Relaxed structures from a DFT study of these cases:
- MoO2Cl2 adsorbed on a full inhibitor layer of bis(dimethylamino)dimethylsilane (bound by SiMe2(NMe2)2 + H* → SiC4H12N* + C2H7N; 2.0 per nm²) on β-Si3N4(0001) with 6.0 OH and 6.0 NH per nm²
- the reaction O-H* + MoO2Cl2 → O-MoO2Cl* + HCl at a full inhibitor layer of bis(dimethylamino)dimethylsilane (bound by SiMe2(NMe2)2 + H* → SiC4H12N* + C2H7N; 2.0 per nm²) on β-Si3N4(0001) with 6.0 OH and 6.0 NH per nm²
- the reaction O-[C4H12NSi]* + MoO2Cl2 → O-MoOCl2(O[C4H12NSi])* at a full inhibitor layer of bis(dimethylamino)dimethylsilane (bound by SiMe2(NMe2)2 + H* → SiC4H12N* + C2H7N; 2.0 per nm²) on β-Si3N4(0001) with 6.0 OH and 6.0 NH per nm²
- MoO2Cl2 adsorbed on a full inhibitor layer of bis(dimethylamino)dimethylsilane (bound by SiMe2(NMe2)2 + H* → SiC4H12N* + C2H7N; 2.0 per nm²), less one molecule per cell, on β-Si3N4(0001) with 6.0 OH and 6.0 NH per nm²
- the reaction O-H* + MoO2Cl2 → O-MoO2Cl* + HCl at a full inhibitor layer of bis(dimethylamino)dimethylsilane (bound by SiMe2(NMe2)2 + H* → SiC4H12N* + C2H7N; 2.0 per nm²), less one molecule per cell, on β-Si3N4(0001) with 6.0 OH and 6.0 NH per nm²
- the reaction O-[C4H12NSi]* + MoO2Cl2 → O-MoOCl2(O[C4H12NSi])* at a full inhibitor layer of bis(dimethylamino)dimethylsilane (bound by SiMe2(NMe2)2 + H* → SiC4H12N* + C2H7N; 2.0 per nm²), less one molecule per cell, on β-Si3N4(0001) with 6.0 OH and 6.0 NH per nm²

They can include metastable forms and reference structures, such as a clean host or a free molecule. Learned potentials proposed many of the starting structures, and made any amorphous part.

A slab (C8Cl2H58MoN62O11Si47), relaxed in r2SCAN+rVV10 with the first 60 atoms held:
189
Lattice="13.1581 0 0 -6.5791 11.3953 0 0 0 27.5" pbc="T T F"
H 10.907 0.976 6
H 6.859 1.361 6
H 1.971 1.461 6
H 4.328 4.775 6
H 0.28 5.159 6
H 8.55 5.26 6
H -2.251 8.573 6
H 6.859 8.958 6
H 1.971 9.058 6
H 4.546 1.866 6.36
H -0.657 2.727 6.36
H 9.269 3.005 6.359
H -2.033 5.664 6.36
H 5.922 6.525 6.36
H 2.689 6.803 6.359
H 4.546 9.463 6.36
H -0.657 10.323 6.36
H -3.89 10.602 6.359
N 8.772 0 7.197
Si 10.487 0.212 7.197
Si 7.731 1.379 7.197
Si 1.52 2.207 7.197
N -0.203 2.392 7.197
N 4.609 2.426 7.197
N 8.752 2.779 7.197
N 2.193 3.798 7.197
Si 3.908 4.011 7.197
Si 1.152 5.177 7.197
Si 8.099 6.006 7.197
N -1.97 6.225 7.197
N 6.376 6.191 7.197
N 2.173 6.577 7.197
N -4.386 7.597 7.197
Si -2.672 7.809 7.197
Si 7.731 8.975 7.197
Si 1.52 9.804 7.197
N -0.203 9.989 7.197
N 4.609 10.023 7.197
N -4.406 10.375 7.197
N 4.386 0 8.649
N 10.985 1.02 8.649
N 1.97 1.372 8.649
N 6.783 1.406 8.649
Si 5.059 1.591 8.649
Si -1.152 2.42 8.649
Si 9.251 3.586 8.649
N -2.193 3.799 8.649
N 4.406 4.818 8.649
N 0.203 5.205 8.649
N 8.549 5.171 8.649
Si -1.52 5.389 8.649
Si 5.427 6.218 8.649
Si 2.672 7.384 8.649
N 4.386 7.597 8.649
N -2.173 8.617 8.649
N 1.97 8.969 8.649
N 6.782 9.003 8.649
Si 5.059 9.188 8.649
Si -1.152 10.017 8.649
Si -3.908 11.183 8.649
N 8.773 0.001 10.119
Si 10.491 0.2 10.102
Si 7.738 1.389 10.101
Si 1.509 2.212 10.095
N -0.222 2.387 10.105
N 4.622 2.416 10.1
N 8.766 2.789 10.099
N 2.188 3.802 10.108
Si 3.908 3.998 10.096
Si 1.158 5.189 10.097
Si 8.088 6.008 10.096
N -1.966 6.208 10.101
N 6.361 6.185 10.097
N 2.182 6.589 10.095
N -4.386 7.596 10.117
Si -2.668 7.796 10.1
Si 7.738 8.984 10.096
Si 1.506 9.807 10.091
N -0.219 9.991 10.101
N 4.619 10.01 10.103
N -4.399 10.386 10.096
N 1.982 1.395 11.537
N 4.389 4.808 11.547
N 0.214 5.231 11.547
N 8.553 5.183 11.542
Si 2.669 7.402 11.55
N 1.975 8.981 11.53
N 6.792 8.988 11.54
N 4.385 0.002 11.647
N 10.983 0.998 11.572
N 6.8 1.411 11.555
Si 5.078 1.585 11.564
Si -1.153 2.399 11.578
Si 9.248 3.603 11.558
Si -1.505 5.387 11.567
Si 5.419 6.196 11.559
N -2.18 8.6 11.554
Si 5.082 9.172 11.559
Si -1.168 10.005 11.564
Si -3.915 11.2 11.556
N -2.188 3.792 11.677
N 4.385 7.59 11.662
N 4.577 2.462 12.949
N 6.434 6.186 12.924
N -0.154 9.968 12.932
N -4.444 10.321 12.913
Si 10.462 0.2 13.011
Si 7.712 1.354 13.028
Si 1.555 2.215 12.996
N -0.141 2.372 12.955
N 8.741 2.731 12.955
Si 3.894 4.019 13.004
Si 1.142 5.154 13.011
Si 8.115 6.011 13.005
N -2.011 6.256 12.971
N 2.173 6.538 12.964
Si -2.695 7.836 13.014
Si 7.721 8.948 13.01
Si 1.526 9.802 12.992
N 4.579 10.032 12.979
N 2.191 3.807 13.118
N 2.187 11.382 13.137
N 8.769 7.592 13.16
H -2.473 5.632 13.633
H 2.965 6.423 13.594
H 4.096 9.4 13.617
H 4.344 1.847 13.721
H 9.463 2.742 13.669
H -0.537 2.853 13.756
H 5.996 6.57 13.751
H -0.647 10.102 13.806
H -4.062 10.687 13.775
H 1.888 7.989 14.114
H -0.549 5.784 14.233
H 6.043 9.602 14.215
O 2.107 1.374 14.301
H 8.419 4.269 14.324
O 4.355 4.889 14.298
O 0.184 5.153 14.333
O 8.629 5.213 14.342
O -2.179 8.678 14.336
O 2.064 8.94 14.279
O 6.775 8.974 14.344
O 10.893 0.996 14.4
O 6.819 1.354 14.39
H 6.336 2.163 14.642
H 1.402 1.137 14.918
H -2.796 8.616 15.07
O 9.77 2.916 15.946
Si 4.663 4.743 15.912
H 6.762 6.087 15.944
H 0.173 10.906 15.885
H 3.701 2.082 15.991
H 5.33 7.104 16.073
H 0.289 9.162 16.109
Mo 10.594 1.484 16.193
N 5.465 3.225 16.229
Cl -0.249 1.875 16.31
H 3.254 8.537 16.295
H 5.148 1.15 16.382
H 2.325 4.061 16.391
C 5.768 6.154 16.39
O 9.377 0.143 16.456
C 4.618 2.087 16.582
H 2.535 5.79 16.576
C 0.355 10.122 16.623
H 7.359 4.028 16.706
H 7.242 2.275 16.818
C 3.012 4.824 16.764
C 6.704 3.211 17.002
C 3.179 8.872 17.33
H -0.43 10.159 17.381
Si 2.034 10.327 17.389
H 5.893 6.204 17.475
H 4.337 2.094 17.647
H 4.182 9.13 17.678
H 3.101 4.701 17.847
H 2.811 8.041 17.934
H 6.521 3.285 18.085
Cl 10.764 1.589 18.527
H 6.8 0.683 18.551
N 1.854 10.839 19.013
C 7.45 0.439 19.391
H 7.932 1.366 19.724
H 3.47 9.749 19.798
C 2.694 10.438 20.124
H 6.823 0.068 20.212
H 3.181 11.301 20.589
H 2.089 9.936 20.89

A slab (C8Cl2H58MoN62O11Si47), relaxed in r2SCAN+rVV10 with the first 60 atoms held:
189
Lattice="13.1581 0 0 -6.5791 11.3953 0 0 0 27.5" pbc="T T F"
H 10.907 0.976 6
H 6.859 1.361 6
H 1.971 1.461 6
H 4.328 4.775 6
H 0.28 5.159 6
H 8.55 5.26 6
H -2.251 8.573 6
H 6.859 8.958 6
H 1.971 9.058 6
H 4.546 1.866 6.36
H -0.657 2.727 6.36
H 9.269 3.005 6.359
H -2.033 5.664 6.36
H 5.922 6.525 6.36
H 2.689 6.803 6.359
H 4.546 9.463 6.36
H -0.657 10.323 6.36
H -3.89 10.602 6.359
N 8.772 0 7.197
Si 10.487 0.212 7.197
Si 7.731 1.379 7.197
Si 1.52 2.207 7.197
N -0.203 2.392 7.197
N 4.609 2.426 7.197
N 8.752 2.779 7.197
N 2.193 3.798 7.197
Si 3.908 4.011 7.197
Si 1.152 5.177 7.197
Si 8.099 6.006 7.197
N -1.97 6.225 7.197
N 6.376 6.191 7.197
N 2.173 6.577 7.197
N -4.386 7.597 7.197
Si -2.672 7.809 7.197
Si 7.731 8.975 7.197
Si 1.52 9.804 7.197
N -0.203 9.989 7.197
N 4.609 10.023 7.197
N -4.406 10.375 7.197
N 4.386 0 8.649
N 10.985 1.02 8.649
N 1.97 1.372 8.649
N 6.783 1.406 8.649
Si 5.059 1.591 8.649
Si -1.152 2.42 8.649
Si 9.251 3.586 8.649
N -2.193 3.799 8.649
N 4.406 4.818 8.649
N 0.203 5.205 8.649
N 8.549 5.171 8.649
Si -1.52 5.389 8.649
Si 5.427 6.218 8.649
Si 2.672 7.384 8.649
N 4.386 7.597 8.649
N -2.173 8.617 8.649
N 1.97 8.969 8.649
N 6.782 9.003 8.649
Si 5.059 9.188 8.649
Si -1.152 10.017 8.649
Si -3.908 11.183 8.649
N 8.772 0.001 10.118
Si 10.489 0.199 10.097
Si 7.737 1.389 10.101
Si 1.512 2.21 10.099
N -0.22 2.387 10.103
N 4.621 2.417 10.099
N 8.766 2.789 10.099
N 2.188 3.801 10.111
Si 3.908 3.999 10.096
Si 1.158 5.189 10.097
Si 8.086 6.007 10.096
N -1.966 6.209 10.1
N 6.36 6.185 10.097
N 2.182 6.589 10.094
N 8.771 7.595 10.118
Si -2.669 7.797 10.101
Si 7.737 8.983 10.096
Si 1.505 9.807 10.092
N -0.219 9.991 10.101
N 4.619 10.01 10.104
N -4.397 10.384 10.097
N 1.983 1.393 11.545
N 4.388 4.809 11.546
N 0.214 5.233 11.547
N 8.548 5.18 11.541
Si 2.669 7.403 11.549
N 1.975 8.983 11.531
N 6.791 8.984 11.539
N 4.386 0.003 11.643
N 10.98 1.003 11.563
N 6.8 1.418 11.555
Si 5.076 1.586 11.564
Si -1.152 2.405 11.573
Si 9.249 3.605 11.557
Si -1.505 5.389 11.566
Si 5.418 6.197 11.56
N -2.183 8.602 11.554
Si 5.084 9.172 11.56
Si -1.169 10.005 11.565
Si -3.913 11.197 11.559
N -2.19 3.795 11.673
N 4.385 7.593 11.663
N -0.146 2.38 12.948
N 4.574 2.463 12.948
N 6.434 6.192 12.923
N -0.153 9.97 12.932
N -4.445 10.322 12.917
Si 10.455 0.202 12.991
Si 7.71 1.354 13.027
Si 1.549 2.216 13
N 8.749 2.729 12.962
Si 3.89 4.02 13.003
Si 1.141 5.158 13.012
Si 8.115 6.013 13.004
N -2.011 6.259 12.968
N 2.176 6.539 12.961
Si -2.694 7.839 13.018
Si 7.722 8.949 13.01
Si 1.526 9.799 12.996
N 4.582 10.04 12.983
N 2.186 3.808 13.122
N 2.186 11.383 13.138
N 8.77 7.592 13.161
H 9.506 2.689 13.639
H -2.461 5.636 13.637
H 2.968 6.423 13.592
H 4.091 9.41 13.619
H 4.324 1.847 13.715
H -0.548 2.839 13.76
H 5.995 6.572 13.752
H -0.647 10.114 13.806
H -4.205 10.786 13.786
H 1.892 7.988 14.111
H 8.415 4.234 14.224
H -0.538 5.809 14.243
H 6.043 9.591 14.228
O 2.089 1.359 14.302
O 4.354 4.893 14.294
O 0.191 5.174 14.336
O 8.62 5.179 14.325
O -2.169 8.664 14.344
O 2.067 8.937 14.28
O 6.779 8.968 14.346
O 10.891 1.047 14.369
O 6.814 1.35 14.383
H 6.324 2.157 14.634
H -2.831 8.701 15.04
H 1.475 1.4 15.052
Si 4.668 4.729 15.906
H 6.719 6.142 15.939
H 0.216 9.21 16.03
H 0.243 10.97 15.955
H 3.79 2.033 16.089
H 5.257 7.114 16.085
Mo 10.865 0.999 16.228
Cl -0.258 2.263 16.231
N 5.525 3.236 16.203
O 3.038 11.061 16.343
H 5.281 1.159 16.435
H 2.375 3.917 16.389
C 5.725 6.174 16.391
H 7.425 4.1 16.536
H 2.913 8.019 16.465
C 4.733 2.084 16.635
H 2.486 5.653 16.577
C 0.37 10.113 16.621
H 7.365 2.348 16.691
O 9.976 2.276 16.832
C 3.019 4.717 16.762
C 6.814 3.271 16.891
Si 2.065 10.098 17.376
H -0.396 10.151 17.399
H 5.859 6.218 17.475
C 2.89 8.446 17.468
H 4.504 2.116 17.71
H 3.116 4.596 17.844
H 3.918 8.518 17.825
Cl 5.45 11.148 17.827
H 6.704 3.364 17.982
H 2.339 7.765 18.121
H 7.047 0.747 18.382
N 1.999 10.812 18.929
C 7.777 0.6 19.177
H 8.395 1.507 19.238
H 3.503 9.64 19.811
C 2.908 10.526 20.022
H 7.233 0.501 20.125
H 3.597 11.359 20.206
H 2.339 10.349 20.943
